Relaxed structures: C2/m Pt3Si(11-1) on P4mm BaTiO3(100)

3 cells of Pt3Si(11-1) on 5 of BaTiO3(100), with [101] along [011]; the film is strained by +0.9% and −0.7% in the plane and +0.2% along its normal. The learned potential PET-MAD placed the film on the substrate, for up to three pairs of terminations. DFT then relaxed up to 6 Å on each side of the interface, with the rest of the substrate held and the rest of the film rigid, and the same atoms of each slab alone.

The interface (25 Ba, 75 O, 54 Pt, 18 Si and 25 Ti atoms), relaxed in r2SCAN+rVV10:
197
Lattice="3.9762 4.0379 0 -11.9285 8.0758 0 0 0 44.8" pbc="T T F"
Ba 0.01 0.02 6.617
O -1.995 1.968 6.571
Ba -3.966 4.058 6.617
Ba 0.01 4.058 6.617
O -5.971 6.006 6.571
O -1.995 6.006 6.571
Ba -7.943 8.096 6.617
Ba -3.966 8.096 6.617
O -9.947 10.044 6.571
O -5.971 10.044 6.571
O -0.008 1.98 8.482
Ti -1.972 2.074 8.464
Ti 2.004 2.074 8.464
O -1.99 3.969 8.474
O 1.986 3.969 8.474
O -7.961 6.018 8.482
O -3.985 6.017 8.482
O -0.009 6.017 8.482
Ti -5.949 6.112 8.464
Ti -1.972 6.112 8.464
O -9.942 8.007 8.474
O -5.966 8.007 8.474
O -1.99 8.007 8.474
O -7.961 10.056 8.482
Ti -5.949 10.15 8.464
Ba 0.004 0.014 10.522
O -1.99 1.972 10.511
Ba -3.973 4.052 10.522
Ba 0.004 4.052 10.522
O -5.966 6.01 10.511
O -1.99 6.01 10.511
Ba -7.949 8.089 10.522
Ba -3.973 8.089 10.522
O -9.943 10.048 10.511
O -5.966 10.048 10.511
O 0 1.974 12.482
Ti -1.988 2.087 12.482
Ti 1.988 2.087 12.482
O -1.988 3.953 12.482
O 1.988 3.953 12.482
O -7.952 6.012 12.482
O -3.976 6.012 12.482
O 0 6.012 12.482
Ti -5.964 6.125 12.482
Ti -1.988 6.125 12.482
O -9.94 7.991 12.482
O -5.964 7.991 12.482
O -1.988 7.991 12.482
O -7.952 10.05 12.482
Ti -5.964 10.163 12.482
Ba 0 0.013 14.47
O -1.988 1.974 14.47
Ba -3.976 4.051 14.47
Ba 0 4.051 14.47
O -5.964 6.012 14.47
O -1.988 6.012 14.47
Ba -7.952 8.088 14.47
Ba -3.976 8.088 14.47
O -9.94 10.05 14.47
O -5.964 10.05 14.47
O 0 1.974 16.458
Ti -1.988 2.087 16.458
Ti 1.988 2.087 16.458
O -1.988 3.953 16.458
O 1.988 3.953 16.458
O -7.952 6.012 16.458
O -3.976 6.012 16.458
O 0 6.012 16.458
Ti -5.964 6.125 16.458
Ti -1.988 6.125 16.458
O -9.94 7.991 16.458
O -5.964 7.991 16.458
O -1.988 7.991 16.458
O -7.952 10.05 16.458
Ti -5.964 10.163 16.458
Ba 0 0.013 18.446
O -1.988 1.974 18.446
Ba -3.976 4.051 18.446
Ba 0 4.051 18.446
O -5.964 6.012 18.446
O -1.988 6.012 18.446
Ba -7.952 8.088 18.446
Ba -3.976 8.088 18.446
O -9.94 10.05 18.446
O -5.964 10.05 18.446
Ti -2.046 2.09 20.416
Ti 1.935 2.085 20.418
O -1.98 3.934 20.43
O 1.997 3.926 20.431
O -3.937 6.003 20.427
O 0.017 6.004 20.423
Ti -6.005 6.145 20.413
Ti -2.032 6.134 20.426
O -9.931 7.988 20.42
O -5.943 7.988 20.438
O -1.971 7.976 20.425
O -7.925 10.044 20.426
O 0.034 1.954 20.46
O -7.912 6.019 20.455
Ti -6.015 10.178 20.451
O -2.039 1.927 22.377
Ba -0.033 4.062 22.429
O -5.897 5.986 22.398
Ba -7.98 8.131 22.447
Ba -3.94 8.088 22.41
O -6.011 10.087 22.435
Ba -3.984 4.058 22.478
O -1.998 6.002 22.459
O -9.888 10.008 22.464
Ba -7.947 12.063 22.471
O -5.99 8.024 24.18
O -0.022 1.944 24.277
Ti -1.961 2.09 24.278
O -2.017 3.855 24.301
O 2.01 3.897 24.307
O -7.921 6.007 24.255
Ti -5.961 6.243 24.289
Ti 1.821 2.122 24.376
Ti -1.983 6.186 24.426
O -9.911 7.945 24.439
O -1.964 7.959 24.373
Ti -5.756 10.111 24.441
O -0.011 5.865 24.458
O -4.041 6.091 24.496
O -7.941 10.042 24.741
Si -7.987 9.849 26.42
Pt 0.642 5.662 26.509
Pt -4.402 6.778 26.574
Pt -9.771 8.31 26.557
Pt 3.004 4.081 26.84
Pt -7.357 6.868 26.994
Si -1.664 3.168 27.088
Pt -2.054 5.519 27.077
Si -2.955 8.561 27.051
Pt -5.772 9.221 27.091
Pt 0.639 2.43 27.216
Pt -4.585 3.957 27.315
Pt -7.434 10.824 28.727
Si 1.738 4.001 28.791
Si -8.994 6.816 28.825
Si -3.643 5.482 28.926
Pt -2.897 2.391 29.038
Pt -0.618 4.217 28.975
Pt -6.016 5.622 29.007
Pt -4.253 7.834 29.031
Pt -9.623 9.101 29.051
Pt -0.36 1.378 29.593
Pt -1.651 6.82 29.625
Pt -6.978 8.177 29.58
Pt 2.511 3.1 30.848
Pt -8.136 5.827 30.836
Pt -2.782 4.446 30.866
Pt -6.804 10.219 31.421
Pt -0.138 3.46 31.487
Pt -5.444 4.82 31.494
Si -0.785 5.832 31.522
Si -6.087 7.177 31.522
Si -11.388 8.524 31.522
Pt -2.359 1.655 31.622
Pt -3.684 7.039 31.622
Pt -8.986 8.385 31.622
Pt 1.312 1.967 33.266
Pt -3.99 3.313 33.266
Pt -5.315 8.697 33.266
Si -1.588 3.175 33.369
Si -2.913 8.559 33.369
Si -8.214 9.905 33.369
Pt 3.098 4.189 33.452
Pt -2.204 5.535 33.452
Pt -7.506 6.881 33.452
Pt 0.441 4.534 34.061
Pt -4.861 5.88 34.061
Pt -10.163 7.226 34.061
Pt -0.69 2.248 35.315
Pt -2.016 7.632 35.315
Pt -7.317 8.978 35.315
Pt -3.393 2.574 35.814
Pt -4.718 7.958 35.814
Pt -10.019 9.304 35.814
Pt -1.662 4.867 35.986
Pt -6.963 6.213 35.986
Pt -8.288 11.596 35.986
Si 1.259 3.635 36.145
Si -4.042 4.981 36.145
Si -9.344 6.327 36.145
Pt -1.741 1.235 37.758
Pt -3.067 6.618 37.758
Pt -8.368 7.964 37.758
Si 0.605 0.659 37.943
Si -0.72 6.043 37.943
Si -6.022 7.389 37.943
Pt -0.222 3.679 37.995
Pt -5.523 5.025 37.995
Pt -6.849 10.409 37.995
Pt 2.202 2.356 38.213
Pt -3.099 3.702 38.213
Pt -4.425 9.085 38.213

The strained slab of C2/m Pt3Si(11-1) alone (54 Pt and 18 Si atoms), relaxed in r2SCAN+rVV10:
72
Lattice="3.9762 4.0379 0 -11.9285 8.0758 0 0 0 25.6" pbc="T T F"
Pt 0.74 5.294 7.039
Pt -4.562 6.639 7.038
Pt -9.863 7.986 7.038
Si -1.652 2.98 7.313
Pt 3.155 3.986 7.264
Pt -2.146 5.331 7.264
Pt -7.447 6.678 7.265
Si -2.979 8.364 7.313
Si -8.279 9.71 7.312
Pt 0.688 2.401 7.506
Pt -4.615 3.746 7.506
Pt -5.939 9.131 7.506
Si 1.681 4.041 9.12
Si -3.621 5.386 9.12
Si -8.922 6.734 9.12
Pt -0.692 4.17 9.279
Pt -5.993 5.516 9.279
Pt -7.319 10.9 9.279
Pt -2.952 2.422 9.421
Pt -4.278 7.805 9.421
Pt -9.579 9.152 9.421
Pt -0.354 1.397 9.935
Pt -1.679 6.781 9.935
Pt -6.981 8.127 9.936
Pt 2.491 3.122 11.194
Pt -2.811 4.468 11.195
Pt -8.113 5.814 11.194
Pt -0.157 3.47 11.826
Pt -5.458 4.816 11.826
Pt -6.784 10.2 11.826
Si -0.789 5.828 11.87
Si -6.091 7.174 11.87
Si -11.392 8.52 11.87
Pt -2.363 1.652 11.97
Pt -3.688 7.036 11.97
Pt -8.99 8.382 11.97
Pt 1.308 1.964 13.614
Pt -3.994 3.31 13.614
Pt -5.319 8.694 13.614
Si -1.592 3.171 13.717
Si -2.917 8.555 13.717
Si -8.219 9.901 13.717
Pt 3.094 4.185 13.8
Pt -2.208 5.531 13.8
Pt -7.51 6.877 13.8
Pt 0.437 4.531 14.409
Pt -4.865 5.877 14.409
Pt -10.167 7.223 14.409
Pt -0.694 2.245 15.663
Pt -2.02 7.629 15.663
Pt -7.321 8.975 15.663
Pt -3.397 2.571 16.162
Pt -4.722 7.955 16.162
Pt -10.024 9.301 16.162
Pt -1.666 4.863 16.334
Pt -6.967 6.209 16.334
Pt -8.293 11.593 16.334
Si 1.255 3.632 16.492
Si -4.046 4.978 16.492
Si -5.372 10.362 16.492
Pt -1.745 1.231 18.106
Pt -3.071 6.615 18.106
Pt -8.372 7.961 18.106
Si 0.601 0.656 18.291
Pt -0.226 3.676 18.343
Pt -5.527 5.022 18.343
Si -0.724 6.039 18.291
Si -6.026 7.385 18.291
Pt -6.853 10.405 18.343
Pt 2.198 2.352 18.561
Pt -3.103 3.698 18.561
Pt -4.428 9.082 18.561

The interface (25 Ba, 75 O, 54 Pt, 18 Si and 25 Ti atoms), relaxed in r2SCAN+rVV10:
197
Lattice="3.9762 4.0379 0 -11.9285 8.0758 0 0 0 44.8" pbc="T T F"
O -1.995 1.968 6.62
O -5.971 6.006 6.62
O -1.995 6.006 6.62
O -9.947 10.044 6.62
O -5.971 10.044 6.62
Ba 0.01 0.02 6.665
Ba -3.966 4.058 6.665
Ba 0.01 4.058 6.665
Ba -7.943 8.096 6.665
Ba -3.966 8.096 6.665
O -0.008 1.98 8.53
Ti -1.972 2.074 8.513
Ti 2.004 2.074 8.513
O -1.99 3.969 8.523
O 1.986 3.969 8.523
O -7.961 6.018 8.53
O -3.985 6.017 8.53
O -0.009 6.017 8.53
Ti -5.949 6.112 8.513
Ti -1.972 6.112 8.513
O -9.942 8.007 8.523
O -5.966 8.007 8.523
O -1.99 8.007 8.523
O -7.961 10.056 8.53
Ti -5.949 10.15 8.513
Ba 0.004 0.014 10.57
O -1.99 1.972 10.56
Ba -3.973 4.052 10.57
Ba 0.004 4.052 10.57
O -5.966 6.01 10.56
O -1.99 6.01 10.56
Ba -7.949 8.089 10.57
Ba -3.973 8.089 10.57
O -9.943 10.048 10.56
O -5.966 10.048 10.56
O 0 1.974 12.53
Ti -1.988 2.087 12.53
Ti 1.988 2.087 12.53
O -1.988 3.953 12.53
O 1.988 3.953 12.53
O -7.952 6.012 12.53
O -3.976 6.012 12.53
O 0 6.012 12.53
Ti -5.964 6.125 12.53
Ti -1.988 6.125 12.53
O -9.94 7.991 12.53
O -5.964 7.991 12.53
O -1.988 7.991 12.53
O -7.952 10.05 12.53
Ti -5.964 10.163 12.53
Ba 0 0.013 14.518
O -1.988 1.974 14.518
Ba -3.976 4.051 14.518
Ba 0 4.051 14.518
O -5.964 6.012 14.518
O -1.988 6.012 14.518
Ba -7.952 8.088 14.518
Ba -3.976 8.088 14.518
O -9.94 10.05 14.518
O -5.964 10.05 14.518
O 0 1.974 16.507
Ti -1.988 2.087 16.507
Ti 1.988 2.087 16.507
O -1.988 3.953 16.507
O 1.988 3.953 16.507
O -7.952 6.012 16.507
O -3.976 6.012 16.507
O 0 6.012 16.507
Ti -5.964 6.125 16.507
Ti -1.988 6.125 16.507
O -9.94 7.991 16.507
O -5.964 7.991 16.507
O -1.988 7.991 16.507
O -7.952 10.05 16.507
Ti -5.964 10.163 16.507
Ba 0 0.013 18.495
O -1.988 1.974 18.495
Ba -3.976 4.051 18.495
Ba 0 4.051 18.495
O -5.964 6.012 18.495
O -1.988 6.012 18.495
Ba -7.952 8.088 18.495
Ba -3.976 8.088 18.495
O -9.94 10.05 18.495
O -5.964 10.05 18.495
O 0.037 6.03 20.443
Ti -1.994 6.174 20.446
O -1.962 8.019 20.439
O 0.04 1.937 20.493
Ti -2.011 2.108 20.498
Ti 1.93 2.054 20.477
O 2.001 3.893 20.487
O -1.939 3.953 20.48
O -7.944 6.026 20.483
O -3.937 6.054 20.48
Ti -6.002 6.159 20.478
O -9.956 7.962 20.509
O -5.959 8.015 20.483
O -7.925 10.005 20.507
Ti -6.034 10.145 20.46
O -1.981 1.939 22.422
Ba -3.912 4.111 22.384
O -6 6.03 22.431
O -1.905 6.087 22.411
Ba 3.872 3.978 22.535
Ba 0.064 4.074 22.482
Ba -3.946 8.158 22.464
Ba -8.024 7.977 22.553
O -9.914 10.015 22.557
O -5.998 10.047 22.575
O -1.973 4.074 24.23
O -3.876 6.103 24.246
O -0.016 2.069 24.28
O -5.88 4.046 24.289
O 0.049 6.061 24.344
Ti -1.811 6.279 24.309
O -5.908 8.012 24.317
Ti -1.978 2.334 24.449
Ti -5.641 6.124 24.397
Ti 1.78 1.807 24.487
O -10.211 7.949 24.509
Ti -6.172 9.905 24.478
O -8.024 9.788 24.568
O 2.154 3.902 24.805
O -8.073 6.148 24.817
Si 2.642 4.042 26.412
Si -7.834 5.99 26.45
Pt -10.875 8.003 26.592
Pt -0.381 4.898 26.761
Pt -8.406 9.694 26.757
Pt -5.532 6.072 26.917
Pt -1.756 2.412 26.971
Si -2.626 5.221 26.999
Pt -3.074 7.711 27.075
Pt -4.278 3.559 27.329
Pt -5.79 8.824 27.288
Pt 0.947 2.445 27.422
Pt -8.685 7.301 28.212
Pt 1.813 4.601 28.839
Pt -3.613 5.908 29.012
Si -5.629 4.518 29.077
Pt -11.327 8.26 29.188
Si -6.592 9.962 29.218
Si -0.173 3.249 29.33
Pt -0.799 5.61 29.309
Pt -9.025 10.036 29.335
Pt -6.17 6.979 29.396
Pt -4.011 8.822 29.522
Pt -2.56 3.352 29.572
Pt -2.141 7.231 31.04
Pt -0.849 1.69 31.074
Pt -7.512 8.549 31.119
Si -9.928 8.659 31.132
Si 0.697 5.827 31.248
Si -4.591 7.216 31.243
Pt 1.309 3.476 31.295
Pt -9.333 6.328 31.3
Pt -3.978 4.908 31.435
Pt -1.341 4.506 31.842
Pt -6.642 5.852 31.842
Pt -7.968 11.236 31.842
Pt 1.133 1.485 33.14
Pt -4.169 2.831 33.14
Pt -5.494 8.214 33.14
Pt -1.482 2.445 33.705
Si 3.042 4.159 33.722
Si -2.26 5.504 33.722
Si -7.561 6.851 33.722
Pt -2.807 7.828 33.705
Pt -8.109 9.175 33.705
Pt 0.613 4.263 33.933
Pt -4.689 5.609 33.933
Pt -9.99 6.955 33.933
Pt 2.302 2.628 35.402
Pt -3 3.974 35.402
Pt -4.325 9.358 35.402
Pt -0.866 5.829 35.666
Pt -6.167 7.175 35.666
Pt -11.469 8.521 35.666
Si -0.103 2.884 35.876
Si -5.405 4.23 35.876
Si -6.73 9.614 35.876
Pt -2.114 1.431 36.207
Pt -3.44 6.815 36.207
Pt -8.741 8.161 36.207
Pt -1.368 3.764 37.733
Pt -6.67 5.11 37.733
Pt -7.995 10.494 37.733
Pt 1.315 3.392 37.885
Pt -3.987 4.738 37.885
Pt -5.312 10.122 37.885
Si -3.247 2.324 38.073
Si -4.573 7.708 38.073
Si -9.874 9.053 38.073
Pt -0.226 1.058 38.217
Pt -1.551 6.442 38.217
Pt -6.853 7.788 38.217

The strained slab of C2/m Pt3Si(11-1) alone (54 Pt and 18 Si atoms), relaxed in r2SCAN+rVV10:
72
Lattice="3.9762 4.0379 0 -11.9285 8.0758 0 0 0 25.6" pbc="T T F"
Si 2.78 3.868 7.127
Pt -0.301 4.61 7.141
Si -2.522 5.213 7.127
Pt -5.603 5.956 7.142
Si -7.823 6.56 7.127
Pt -6.928 11.34 7.141
Pt 1.218 2.097 7.325
Pt -1.601 2.176 7.268
Pt -4.084 3.443 7.324
Pt -2.927 7.559 7.267
Pt -5.409 8.826 7.324
Pt -8.228 8.906 7.268
Si -0.182 2.77 9.188
Si -5.484 4.116 9.187
Pt 1.562 4.441 9.184
Pt -3.74 5.787 9.184
Pt -9.041 7.133 9.184
Si -6.809 9.499 9.188
Pt -0.853 5.794 9.538
Pt -6.154 7.139 9.539
Pt -11.456 8.485 9.539
Pt -2.456 3.398 9.759
Pt -3.782 8.782 9.759
Pt -9.083 10.128 9.759
Pt -0.895 1.795 11.398
Si 0.651 5.869 11.444
Si -4.65 7.215 11.444
Pt -2.22 7.179 11.398
Pt -7.522 8.525 11.398
Si -9.952 8.561 11.444
Pt 1.275 3.548 11.673
Pt -4.026 4.894 11.673
Pt -5.351 10.278 11.673
Pt -1.364 4.505 12.111
Pt -6.665 5.851 12.111
Pt -7.991 11.235 12.111
Pt 1.109 1.484 13.41
Pt -0.216 6.868 13.41
Pt -5.518 8.214 13.41
Pt -1.505 2.444 13.975
Si 3.018 4.158 13.992
Si -2.283 5.504 13.992
Si -7.585 6.85 13.992
Pt -2.83 7.828 13.975
Pt -8.132 9.174 13.975
Pt 0.59 4.262 14.203
Pt -4.712 5.608 14.203
Pt -10.013 6.954 14.203
Pt 2.278 2.628 15.671
Pt -3.023 3.974 15.671
Pt -4.348 9.357 15.671
Pt 0.436 0.444 15.936
Pt -0.889 5.828 15.936
Pt -6.191 7.174 15.936
Si -0.126 2.884 16.145
Si -5.428 4.229 16.145
Si -6.753 9.613 16.145
Pt 1.839 5.468 16.477
Pt -3.463 6.814 16.477
Pt -8.764 8.16 16.477
Pt -1.391 3.763 18.003
Pt -6.693 5.109 18.003
Pt -8.018 10.493 18.003
Pt 1.291 3.391 18.155
Pt -4.01 4.737 18.155
Pt -5.336 10.121 18.155
Si -3.271 2.323 18.343
Si -4.596 7.707 18.343
Si -9.898 9.053 18.343
Pt -0.249 1.058 18.487
Pt -1.574 6.441 18.487
Pt -6.876 7.787 18.487

The interface (25 Ba, 75 O, 54 Pt, 18 Si and 25 Ti atoms), relaxed in r2SCAN+rVV10:
197
Lattice="3.9762 4.0379 0 -11.9285 8.0758 0 0 0 46.08" pbc="T T F"
O 0.096 1.929 6.849
O -7.856 5.967 6.849
O -3.88 5.967 6.849
O 0.096 5.967 6.849
O -7.856 10.005 6.849
O -1.941 3.887 6.871
O 2.035 3.887 6.871
O -9.893 7.925 6.871
O -5.917 7.925 6.871
O -1.941 7.925 6.871
Ti -2.064 2.096 6.981
Ti 1.912 2.096 6.981
Ti -6.04 6.134 6.981
Ti -2.064 6.134 6.981
Ti -6.04 10.172 6.981
Ba -3.995 4.047 8.781
Ba -0.019 4.047 8.781
Ba 3.957 4.047 8.781
Ba -7.971 8.085 8.781
Ba -3.995 8.085 8.781
O -1.965 1.966 8.861
O -5.942 6.004 8.861
O -1.965 6.004 8.861
O -9.918 10.042 8.861
O -5.942 10.042 8.861
O 0.048 1.962 10.849
O -7.904 6 10.849
O -3.928 6 10.849
O 0.048 6 10.849
O -7.904 10.038 10.849
Ti -2.057 2.101 10.866
Ti 1.919 2.101 10.866
O -1.969 3.935 10.851
O 2.007 3.935 10.851
Ti -6.033 6.139 10.866
Ti -2.057 6.139 10.866
O -9.921 7.973 10.851
O -5.945 7.973 10.851
O -1.969 7.973 10.851
Ti -6.033 10.177 10.866
Ba 0 0.013 12.834
O -1.988 1.974 12.834
Ba -3.976 4.051 12.834
Ba 0 4.051 12.834
O -5.964 6.012 12.834
O -1.988 6.012 12.834
Ba -7.952 8.088 12.834
Ba -3.976 8.088 12.834
O -9.94 10.05 12.834
O -5.964 10.05 12.834
O 0 1.974 14.822
Ti -1.988 2.087 14.822
Ti 1.988 2.087 14.822
O -1.988 3.953 14.822
O 1.988 3.953 14.822
O -7.952 6.012 14.822
O -3.976 6.012 14.822
O 0 6.012 14.822
Ti -5.964 6.125 14.822
Ti -1.988 6.125 14.822
O -9.94 7.991 14.822
O -5.964 7.991 14.822
O -1.988 7.991 14.822
O -7.952 10.05 14.822
Ti -5.964 10.163 14.822
Ba 0 0.013 16.81
O -1.988 1.974 16.81
Ba -3.976 4.051 16.81
Ba 0 4.051 16.81
O -5.964 6.012 16.81
O -1.988 6.012 16.81
Ba -7.952 8.088 16.81
Ba -3.976 8.088 16.81
O -9.94 10.05 16.81
O -5.964 10.05 16.81
O 0 1.974 18.799
Ti -1.988 2.087 18.799
Ti 1.988 2.087 18.799
O -1.988 3.953 18.799
O 1.988 3.953 18.799
O -7.952 6.012 18.799
O -3.976 6.012 18.799
O 0 6.012 18.799
Ti -5.964 6.125 18.799
Ti -1.988 6.125 18.799
O -9.94 7.991 18.799
O -5.964 7.991 18.799
O -1.988 7.991 18.799
O -7.952 10.05 18.799
Ti -5.964 10.163 18.799
O -5.961 6.01 20.745
O -5.973 10.057 20.747
O -1.985 1.977 20.805
O 1.946 2.003 20.759
Ba 0 4.035 20.791
Ba -4.004 4.085 20.782
O -1.951 5.979 20.756
Ba -7.945 8.086 20.774
Ba -3.976 8.097 20.772
Ba -7.915 12.081 20.786
Ti -1.988 2.02 22.633
O -7.959 6.034 22.782
O -3.96 6.027 22.761
Ti -5.934 6.123 22.829
O -9.945 8.034 22.783
O -5.96 8.023 22.787
O -1.97 8.006 22.775
O -7.979 10.072 22.775
Ti -5.939 10.158 22.836
O -0.08 1.96 22.891
O -1.995 3.891 22.875
O 1.967 4.026 22.878
O 0.049 5.992 22.866
Ti -1.991 6.134 22.857
Ti -9.9 10.111 22.875
O -5.944 6.009 24.662
O -1.995 6.026 24.681
Ba -7.906 8.055 24.748
Ba -3.971 8.129 24.725
O -9.938 10.034 24.686
O -5.991 10.072 24.673
Ba -0.023 4.028 24.776
Ba -3.944 4.055 24.77
Ba -7.952 12.11 24.806
O -2.003 2.033 25.453
Pt -2.191 1.782 27.434
Pt -3.488 7.32 27.781
Pt -8.813 8.717 27.761
Pt 0.705 1.925 27.991
Pt -4.598 3.253 27.989
Pt -5.931 8.614 27.998
Si 0.207 4.279 28.137
Si -5.121 5.627 28.051
Si -6.362 10.966 28.052
Pt 3.228 3.503 28.234
Pt -2.131 4.858 28.245
Pt -7.464 6.181 28.21
Si -3.116 3.244 29.841
Si -4.445 8.576 29.863
Si -9.749 9.959 29.863
Pt -0.757 3.076 29.996
Pt -6.048 4.432 30.005
Pt -7.376 9.818 30.013
Pt 1.513 4.911 30.06
Pt -9.084 7.528 30.148
Pt -3.788 6.162 30.169
Pt 0.248 0.492 30.656
Pt -1.075 5.871 30.655
Pt -6.392 7.199 30.654
Pt 1.38 2.83 31.901
Pt -3.922 4.133 31.93
Pt -5.249 9.525 31.919
Pt -1.266 3.806 32.542
Pt -6.572 5.148 32.548
Pt -7.9 10.539 32.548
Si -0.634 1.446 32.589
Si -1.959 6.83 32.589
Si -7.261 8.176 32.589
Pt 0.939 5.622 32.69
Pt -4.362 6.968 32.69
Pt -9.664 8.314 32.69
Pt 2.57 3.964 34.334
Pt -2.731 5.31 34.334
Pt -8.033 6.656 34.334
Si 0.168 4.103 34.437
Si -5.133 5.449 34.437
Si -6.459 10.833 34.437
Pt 0.785 1.743 34.52
Pt -4.517 3.089 34.52
Pt -5.842 8.473 34.52
Pt -1.86 2.744 35.129
Pt -3.185 8.127 35.129
Pt -8.487 9.473 35.129
Pt -0.729 5.029 36.383
Pt -6.03 6.375 36.383
Pt -11.332 7.721 36.383
Pt 1.973 4.703 36.882
Pt -3.328 6.049 36.882
Pt -8.63 7.395 36.882
Pt 0.242 2.411 37.054
Pt -5.059 3.757 37.054
Pt -6.385 9.141 37.054
Si -2.678 3.642 37.212
Si -4.004 9.026 37.212
Si -9.305 10.372 37.212
Pt 0.322 6.043 38.826
Pt -4.979 7.389 38.826
Pt -10.281 8.735 38.826
Si -0.699 1.235 39.01
Si -2.024 6.619 39.01
Si -7.326 7.965 39.01
Pt -1.198 3.598 39.063
Pt -6.499 4.944 39.063
Pt -7.824 10.328 39.063
Pt 1.68 3.576 39.281
Pt -3.622 4.922 39.281
Pt -8.923 6.268 39.281
